Relaxed structures from a DFT study of Co on Ge's site at the 30° Shockley partial in Ge (Fd-3m)

They can include metastable forms and reference structures, such as a clean host or a free molecule. Learned potentials proposed many of the starting structures, and made any amorphous part.

The defect in the dipole's cell (CoGe575, charge -2, net moment 1.1 μB), relaxed in r2SCAN:
576
Lattice="21.4749 -19.7064 0.976 20.3655 19.7064 -0.8394 0 0 16.0607" pbc="T T T"
Ge 12.513 9.43 -0.342
Ge 28.774 10.247 -0.273
Ge 17.224 6.149 -0.16
Ge 26.499 6.957 -0.181
Ge 26.474 9.407 -0.193
Ge 14.85 10.251 -0.217
Ge 14.87 12.724 -0.202
Ge 17.281 3.69 -0.087
Ge 24.252 3.683 -0.073
Ge 24.192 6.137 -0.131
Ge 19.546 6.962 -0.131
Ge 19.524 9.421 -0.148
Ge 21.845 10.236 -0.143
Ge 21.85 12.695 -0.115
Ge 17.211 13.534 -0.129
Ge 24.166 13.513 -0.141
Ge 17.265 15.998 -0.052
Ge 24.203 15.971 -0.076
Ge 21.948 2.86 -0.047
Ge 19.61 16.811 -0.025
Ge 19.749 -0.416 0.091
Ge 15.2 0.406 0.08
Ge 22.049 0.404 0.068
Ge 12.935 -0.431 0.163
Ge 12.97 -2.902 0.294
Ge 26.896 -2.868 0.262
Ge 31.682 -3.594 0.429
Ge 10.747 -6.305 0.465
Ge 31.651 -6.085 0.513
Ge 10.741 -3.897 0.463
Ge 8.411 -7.028 0.588
Ge 6.14 -2.897 0.704
Ge 33.992 -2.633 0.747
Ge 6.2 -0.411 0.876
Ge 3.943 0.427 0.974
Ge 41.282 -0.424 1.113
Ge 38.994 0.413 1.162
Ge 4.229 2.885 1.194
Ge 6.598 3.686 1.274
Co 34.261 -0.371 1.392
Ge 6.648 6.154 1.362
Ge 34.572 3.751 1.501
Ge 34.584 6.19 1.545
Ge 8.996 6.944 1.576
Ge 11.345 10.286 1.634
Ge 13.711 6.14 1.747
Ge 29.966 6.998 1.682
Ge 29.947 9.438 1.702
Ge 9.599 -0.653 1.799
Ge 11.436 2.81 1.755
Ge 32.297 2.89 1.753
Ge 13.755 3.673 1.839
Ge 27.673 6.146 1.813
Ge 16.039 6.967 1.83
Ge 16.026 9.433 1.803
Ge 25.315 10.225 1.823
Ge 25.313 12.675 1.846
Ge 18.462 2.864 1.944
Ge 25.427 2.862 1.934
Ge 20.774 3.681 1.949
Ge 27.723 3.691 1.871
Ge 20.714 6.138 1.886
Ge 23.028 6.954 1.877
Ge 23.003 9.409 1.861
Ge 18.356 10.246 1.854
Ge 18.368 12.709 1.879
Ge 20.697 13.522 1.901
Ge 25.562 0.406 2.024
Ge 20.746 15.982 1.974
Ge 23.071 16.806 1.956
Ge 16.288 -0.42 2.14
Ge 23.26 -0.418 2.063
Ge 30.149 -0.382 2.052
Ge 11.749 0.384 2.143
Ge 18.588 0.409 2.096
Ge 18.761 -16.82 2.188
Ge 21.08 -15.987 2.168
Ge 21.137 -13.528 2.246
Ge 21.07 -3.691 2.208
Ge 16.421 -2.877 2.229
Ge 23.383 -2.873 2.211
Ge 16.522 -12.693 2.308
Ge 23.463 -12.71 2.259
Ge 16.525 -10.243 2.334
Ge 23.481 -10.248 2.291
Ge 18.835 -9.421 2.292
Ge 25.809 -9.433 2.337
Ge 18.813 -6.967 2.28
Ge 25.801 -6.969 2.317
Ge 21.126 -6.147 2.266
Ge 14.129 -3.714 2.298
Ge 28.095 -3.681 2.311
Ge 14.173 -6.168 2.352
Ge 28.129 -6.146 2.395
Ge 9.582 -3.011 2.437
Ge 30.413 -2.82 2.368
Ge 30.494 -10.274 2.502
Ge 11.897 -9.466 2.462
Ge 11.882 -7.027 2.484
Ge 32.366 0.517 2.484
Ge 32.84 -6.931 2.553
Ge 7.256 -6.221 2.615
Ge 35.172 -6.087 2.743
Ge 7.277 -3.781 2.656
Ge 35.19 -3.586 2.767
Ge 7.574 0.375 2.8
Ge 37.573 -2.857 2.928
Ge 2.828 -0.428 2.976
Ge 0.544 0.417 3.033
Ge 37.791 -0.392 3.136
Ge 35.51 0.494 3.198
Ge 7.8 2.825 3.262
Ge 35.704 2.93 3.488
Ge 10.176 6.082 3.619
Ge 33.433 7.003 3.573
Ge 10.171 3.585 3.689
Ge 31.121 3.851 3.696
Ge 31.103 6.264 3.696
Ge 12.51 6.946 3.725
Ge 12.513 9.434 3.67
Ge 28.791 10.23 3.739
Ge 26.51 6.963 3.828
Ge 26.48 9.414 3.819
Ge 14.844 10.272 3.787
Ge 14.855 12.755 3.793
Ge 14.951 2.856 3.89
Ge 28.883 2.88 3.878
Ge 17.273 3.682 3.93
Ge 24.259 3.68 3.938
Ge 17.217 6.143 3.854
Ge 24.203 6.137 3.881
Ge 19.541 6.959 3.884
Ge 19.523 9.42 3.863
Ge 21.845 10.237 3.871
Ge 21.857 12.696 3.895
Ge 17.202 13.541 3.884
Ge 24.177 13.513 3.87
Ge 24.224 15.973 3.933
Ge 28.918 0.411 4.013
Ge 21.956 2.861 3.965
Ge 17.248 16.006 3.956
Ge 19.592 16.816 3.992
Ge 19.798 -0.414 4.092
Ge 26.649 -0.418 4.085
Ge 15.075 0.402 4.128
Ge 22.097 0.406 4.069
Ge 22.215 -16.818 4.165
Ge 17.642 -15.965 4.226
Ge 24.555 -15.989 4.188
Ge 17.595 -3.697 4.235
Ge 24.564 -3.695 4.242
Ge 19.897 -2.87 4.205
Ge 12.768 -0.457 4.24
Ge 17.675 -13.514 4.295
Ge 24.619 -13.527 4.269
Ge 19.988 -12.695 4.264
Ge 26.958 -12.715 4.336
Ge 19.996 -10.239 4.295
Ge 22.315 -9.424 4.296
Ge 15.345 -6.976 4.346
Ge 22.295 -6.966 4.283
Ge 17.65 -6.151 4.289
Ge 24.616 -6.154 4.309
Ge 12.972 -2.905 4.316
Ge 26.879 -2.866 4.278
Ge 13.068 -10.272 4.438
Ge 26.987 -10.244 4.359
Ge 15.367 -9.427 4.353
Ge 29.339 -6.942 4.43
Ge 29.326 -9.426 4.481
Ge 10.7 -6.177 4.489
Ge 31.675 -6.074 4.526
Ge 10.684 -3.713 4.495
Ge 31.691 -3.577 4.451
Ge 8.408 -7.028 4.604
Ge 6.184 -2.928 4.708
Ge 34.082 -2.813 4.838
Ge 6.399 -0.461 4.822
Ge 4.097 0.406 4.937
Ge 32.293 0.642 5.019
Ge 41.197 -0.418 5.151
Ge 38.9 0.425 5.211
Ge 4.252 2.876 5.197
Ge 34.459 -0.384 5.256
Ge 6.612 3.678 5.269
Ge 6.657 6.149 5.367
Ge 34.581 3.797 5.507
Ge 32.288 2.999 5.638
Ge 34.588 6.225 5.568
Ge 9.002 6.942 5.586
Ge 11.345 10.281 5.65
Ge 29.961 7.003 5.743
Ge 29.946 9.442 5.742
Ge 11.406 2.792 5.785
Ge 13.7 6.128 5.765
Ge 27.666 6.152 5.834
Ge 16.03 6.963 5.84
Ge 16.021 9.433 5.806
Ge 25.314 10.221 5.838
Ge 13.738 3.655 5.859
Ge 27.713 3.699 5.878
Ge 20.717 6.138 5.897
Ge 23.031 6.953 5.887
Ge 23.002 9.408 5.874
Ge 18.355 10.242 5.864
Ge 18.371 12.706 5.884
Ge 25.308 12.671 5.866
Ge 20.701 13.522 5.908
Ge 30.248 -0.366 5.966
Ge 18.467 2.865 5.955
Ge 25.42 2.865 5.957
Ge 20.778 3.682 5.96
Ge 20.755 15.982 5.976
Ge 23.082 16.808 5.96
Ge 16.326 -0.421 6.105
Ge 23.228 -0.419 6.113
Ge 18.616 0.41 6.077
Ge 25.519 0.409 6.089
Ge 18.748 -16.814 6.218
Ge 21.075 -15.986 6.191
Ge 21.066 -3.69 6.227
Ge 16.426 -2.878 6.235
Ge 23.377 -2.873 6.229
Ge 21.131 -13.526 6.263
Ge 16.531 -12.681 6.32
Ge 23.458 -12.704 6.278
Ge 23.481 -10.242 6.307
Ge 18.838 -9.417 6.309
Ge 18.812 -6.964 6.301
Ge 25.807 -6.96 6.331
Ge 21.124 -6.146 6.285
Ge 14.135 -3.717 6.319
Ge 28.106 -3.662 6.322
Ge 11.578 0.358 6.267
Ge 16.527 -10.234 6.351
Ge 25.812 -9.426 6.355
Ge 11.886 -7.031 6.448
Ge 14.178 -6.171 6.359
Ge 28.138 -6.133 6.407
Ge 30.437 -2.804 6.39
Ge 30.495 -10.277 6.517
Ge 11.898 -9.468 6.45
Ge 32.836 -6.937 6.578
Ge 7.249 -6.228 6.636
Ge 9.549 -3.002 6.587
Ge 7.255 -3.791 6.704
Ge 35.18 -6.138 6.79
Ge 35.215 -3.665 6.871
Ge 2.888 -0.423 6.923
Ge 7.392 0.411 6.923
Ge 37.581 -2.875 6.963
Ge 0.597 0.417 6.992
Ge 37.745 -0.407 7.23
Ge 9.53 -0.649 7.26
Ge 7.763 2.846 7.295
Ge 35.446 0.45 7.368
Ge 35.657 2.915 7.49
Ge 10.167 6.085 7.638
Ge 33.43 7.019 7.599
Ge 10.152 3.591 7.711
Ge 31.157 3.71 7.72
Ge 31.137 6.168 7.717
Ge 12.504 6.943 7.741
Ge 12.514 9.428 7.685
Ge 26.499 6.959 7.847
Ge 26.474 9.409 7.837
Ge 14.852 10.244 7.807
Ge 28.775 10.245 7.756
Ge 14.877 12.715 7.821
Ge 14.967 2.855 7.902
Ge 28.871 2.894 7.888
Ge 17.281 3.69 7.94
Ge 24.192 6.138 7.899
Ge 17.224 6.15 7.864
Ge 19.547 6.962 7.897
Ge 19.524 9.422 7.877
Ge 21.845 10.236 7.885
Ge 21.849 12.695 7.911
Ge 17.218 13.524 7.897
Ge 24.167 13.512 7.886
Ge 29.062 0.446 7.978
Ge 21.947 2.861 7.983
Ge 24.25 3.684 7.957
Ge 17.277 15.985 7.974
Ge 24.203 15.97 7.952
Ge 19.619 16.81 8.004
Ge 19.748 -0.415 8.121
Ge 26.76 -0.411 8.073
Ge 15.201 0.405 8.11
Ge 22.047 0.405 8.099
Ge 22.231 -16.818 8.174
Ge 17.612 -15.98 8.25
Ge 24.569 -15.992 8.191
Ge 19.888 -2.87 8.223
Ge 12.936 -0.431 8.193
Ge 17.66 -13.523 8.315
Ge 24.625 -13.53 8.277
Ge 19.979 -12.704 8.282
Ge 26.965 -12.724 8.345
Ge 19.994 -10.245 8.311
Ge 22.314 -9.425 8.312
Ge 22.299 -6.966 8.297
Ge 17.639 -6.148 8.307
Ge 24.622 -6.149 8.323
Ge 17.586 -3.693 8.253
Ge 24.569 -3.688 8.255
Ge 12.97 -2.902 8.324
Ge 26.891 -2.864 8.292
Ge 26.988 -10.251 8.372
Ge 15.361 -9.428 8.372
Ge 15.334 -6.978 8.365
Ge 29.33 -6.946 8.447
Ge 13.05 -10.243 8.46
Ge 29.324 -9.43 8.496
Ge 10.749 -6.307 8.497
Ge 31.665 -6.085 8.549
Ge 10.741 -3.899 8.495
Ge 31.668 -3.589 8.485
Ge 8.412 -7.029 8.617
Ge 6.141 -2.899 8.732
Ge 34.042 -2.828 8.891
Ge 6.199 -0.413 8.901
Ge 3.942 0.426 8.996
Ge 41.297 -0.425 9.134
Ge 39.016 0.418 9.191
Ge 4.23 2.884 9.224
Ge 6.598 3.685 9.303
Ge 34.271 -0.386 9.388
Ge 6.647 6.152 9.392
Ge 34.567 3.763 9.545
Ge 34.584 6.202 9.583
Ge 8.996 6.941 9.606
Ge 29.959 7.011 9.721
Ge 29.944 9.448 9.738
Ge 11.346 10.273 9.665
Ge 9.598 -0.654 9.827
Ge 11.436 2.809 9.785
Ge 32.263 2.993 9.769
Ge 13.711 6.137 9.776
Ge 27.668 6.153 9.846
Ge 16.028 9.426 9.83
Ge 13.755 3.671 9.868
Ge 27.715 3.699 9.904
Ge 20.714 6.14 9.916
Ge 16.04 6.962 9.857
Ge 23.028 6.955 9.907
Ge 23.002 9.41 9.891
Ge 18.358 10.24 9.882
Ge 25.315 10.226 9.854
Ge 18.373 12.701 9.909
Ge 25.312 12.676 9.876
Ge 20.7 13.519 9.93
Ge 18.461 2.866 9.974
Ge 25.422 2.866 9.966
Ge 20.775 3.683 9.98
Ge 20.751 15.978 10.004
Ge 23.075 16.805 9.985
Ge 23.253 -0.417 10.098
Ge 30.098 -0.392 10.065
Ge 18.589 0.411 10.128
Ge 25.552 0.409 10.061
Ge 18.763 -16.817 10.224
Ge 21.084 -15.988 10.199
Ge 21.068 -3.69 10.238
Ge 23.379 -2.873 10.241
Ge 16.289 -0.419 10.171
Ge 11.748 0.383 10.173
Ge 21.137 -13.529 10.276
Ge 16.525 -12.689 10.342
Ge 23.463 -12.71 10.289
Ge 23.481 -10.248 10.321
Ge 18.835 -9.421 10.323
Ge 18.813 -6.966 10.31
Ge 25.8 -6.969 10.347
Ge 21.125 -6.147 10.297
Ge 14.129 -3.712 10.329
Ge 28.086 -3.679 10.342
Ge 16.421 -2.875 10.26
Ge 16.524 -10.24 10.367
Ge 25.809 -9.433 10.368
Ge 14.173 -6.166 10.384
Ge 28.128 -6.145 10.427
Ge 30.407 -2.822 10.424
Ge 32.253 0.635 10.409
Ge 30.493 -10.279 10.533
Ge 11.898 -9.463 10.501
Ge 11.882 -7.024 10.52
Ge 9.581 -3.011 10.467
Ge 32.843 -6.947 10.592
Ge 7.256 -6.223 10.645
Ge 7.276 -3.782 10.687
Ge 35.193 -6.159 10.797
Ge 7.57 0.374 10.828
Ge 35.236 -3.693 10.879
Ge 37.608 -2.895 10.969
Ge 2.837 -0.429 11.001
Ge 0.556 0.414 11.06
Ge 37.9 -0.436 11.189
Ge 35.64 0.385 11.318
Ge 7.798 2.823 11.292
Ge 35.699 2.871 11.496
Ge 10.175 6.078 11.65
Ge 33.437 6.994 11.619
Ge 10.169 3.582 11.72
Ge 31.109 3.873 11.748
Ge 31.097 6.28 11.738
Ge 12.514 9.424 11.704
Ge 12.509 6.94 11.755
Ge 14.851 10.243 11.825
Ge 28.79 10.232 11.777
Ge 14.871 12.713 11.845
Ge 14.951 2.856 11.921
Ge 28.876 2.886 11.909
Ge 17.217 6.144 11.886
Ge 24.202 6.138 11.914
Ge 19.541 6.96 11.915
Ge 26.508 6.965 11.863
Ge 19.523 9.42 11.896
Ge 26.478 9.416 11.852
Ge 21.844 10.236 11.902
Ge 21.857 12.696 11.928
Ge 17.212 13.52 11.919
Ge 24.177 13.513 11.902
Ge 28.919 0.416 12.049
Ge 21.955 2.863 11.998
Ge 17.273 3.682 11.961
Ge 24.259 3.682 11.973
Ge 17.263 15.979 12.006
Ge 24.224 15.973 11.965
Ge 19.602 16.807 12.026
Ge 19.797 -0.413 12.125
Ge 26.65 -0.415 12.118
Ge 22.097 0.407 12.104
Ge 22.218 -16.82 12.197
Ge 24.556 -15.991 12.217
Ge 19.897 -2.869 12.236
Ge 15.073 0.403 12.159
Ge 17.633 -15.987 12.26
Ge 17.669 -13.529 12.327
Ge 24.618 -13.529 12.3
Ge 19.983 -12.706 12.295
Ge 19.992 -10.247 12.325
Ge 22.311 -9.429 12.326
Ge 22.292 -6.97 12.312
Ge 17.65 -6.151 12.321
Ge 24.613 -6.155 12.339
Ge 17.595 -3.696 12.267
Ge 24.558 -3.696 12.27
Ge 12.971 -2.904 12.347
Ge 26.872 -2.866 12.31
Ge 12.766 -0.457 12.271
Ge 26.958 -12.717 12.366
Ge 26.986 -10.247 12.389
Ge 15.367 -9.426 12.386
Ge 15.345 -6.976 12.378
Ge 13.071 -10.277 12.475
Ge 29.324 -9.431 12.512
Ge 29.336 -6.948 12.46
Ge 10.698 -6.173 12.521
Ge 10.682 -3.711 12.527
Ge 31.692 -3.595 12.493
Ge 8.406 -7.026 12.638
Ge 31.673 -6.089 12.559
Ge 6.184 -2.928 12.739
Ge 34.084 -2.849 12.885
Ge 6.398 -0.461 12.854
Ge 4.096 0.405 12.97
Ge 32.347 0.612 12.98
Ge 41.237 -0.428 13.189
Ge 4.251 2.875 13.228
Ge 34.501 -0.432 13.332
Ge 38.959 0.414 13.254
Ge 6.611 3.676 13.299
Ge 6.656 6.146 13.397
Ge 34.602 3.733 13.548
Ge 34.599 6.179 13.6
Ge 9.001 6.939 13.616
Ge 32.299 2.966 13.654
Ge 11.343 10.274 13.68
Ge 11.405 2.792 13.816
Ge 13.7 6.127 13.798
Ge 29.963 6.999 13.79
Ge 16.024 9.426 13.848
Ge 29.947 9.439 13.78
Ge 13.737 3.655 13.891
Ge 27.717 3.698 13.916
Ge 20.716 6.139 13.929
Ge 27.666 6.151 13.868
Ge 16.032 6.958 13.877
Ge 23.029 6.954 13.919
Ge 23.001 9.409 13.906
Ge 18.356 10.239 13.901
Ge 25.313 10.222 13.871
Ge 18.374 12.702 13.926
Ge 25.307 12.671 13.899
Ge 20.702 13.519 13.943
Ge 30.283 -0.375 13.973
Ge 18.466 2.866 13.987
Ge 25.423 2.864 13.991
Ge 20.777 3.683 13.993
Ge 20.757 15.979 14.014
Ge 23.083 16.808 13.993
Ge 16.325 -0.421 14.136
Ge 23.235 -0.419 14.146
Ge 18.615 0.41 14.109
Ge 25.53 0.408 14.126
Ge 21.075 -15.988 14.221
Ge 18.752 -16.821 14.251
Ge 21.132 -13.529 14.295
Ge 23.457 -12.705 14.308
Ge 23.48 -10.244 14.337
Ge 18.836 -9.422 14.34
Ge 18.811 -6.967 14.331
Ge 21.123 -6.149 14.315
Ge 14.135 -3.716 14.35
Ge 21.066 -3.691 14.257
Ge 28.099 -3.666 14.346
Ge 16.426 -2.877 14.266
Ge 23.377 -2.874 14.261
Ge 11.576 0.358 14.298
Ge 16.53 -12.693 14.352
Ge 16.526 -10.242 14.382
Ge 25.81 -9.429 14.385
Ge 25.805 -6.963 14.36
Ge 14.178 -6.17 14.39
Ge 28.135 -6.136 14.436
Ge 30.429 -2.815 14.422
Ge 30.492 -10.282 14.548
Ge 11.897 -9.468 14.481
Ge 11.886 -7.031 14.478
Ge 32.834 -6.948 14.613
Ge 9.548 -2.999 14.618
Ge 7.247 -6.226 14.668
Ge 7.253 -3.789 14.737
Ge 35.18 -6.157 14.818
Ge 35.199 -3.695 14.928
Ge 37.572 -2.887 14.988
Ge 2.893 -0.424 14.963
Ge 0.604 0.414 15.038
Ge 7.39 0.412 14.956
Ge 37.759 -0.416 15.231
Ge 9.528 -0.647 15.293
Ge 7.762 2.846 15.326
Ge 35.436 0.3 15.533
Ge 35.661 2.811 15.534
Ge 33.436 7.003 15.621
Ge 10.151 3.592 15.742
Ge 10.166 6.086 15.67
Ge 31.152 6.131 15.748
Ge 31.189 3.659 15.766
Ge 12.504 6.945 15.773
Ge 14.967 2.855 15.933
Ge 28.887 2.883 15.918
Ge 29.108 0.437 16.013
Ge 26.791 -0.413 16.103
Ge 22.229 -16.82 16.205
Ge 24.567 -15.994 16.222
Ge 17.593 -16 16.279
Ge 17.658 -13.539 16.346
Ge 24.623 -13.533 16.307
Ge 19.975 -12.71 16.312
Ge 19.993 -10.25 16.342
Ge 22.313 -9.428 16.343
Ge 22.299 -6.967 16.327
Ge 17.639 -6.15 16.337
Ge 17.586 -3.694 16.283
Ge 24.572 -3.688 16.284
Ge 19.889 -2.872 16.253
Ge 26.963 -12.727 16.375
Ge 26.985 -10.256 16.402
Ge 15.361 -9.433 16.4
Ge 15.334 -6.982 16.394
Ge 24.622 -6.15 16.353
Ge 13.052 -10.255 16.483
Ge 29.319 -9.436 16.525
Ge 29.325 -6.954 16.474
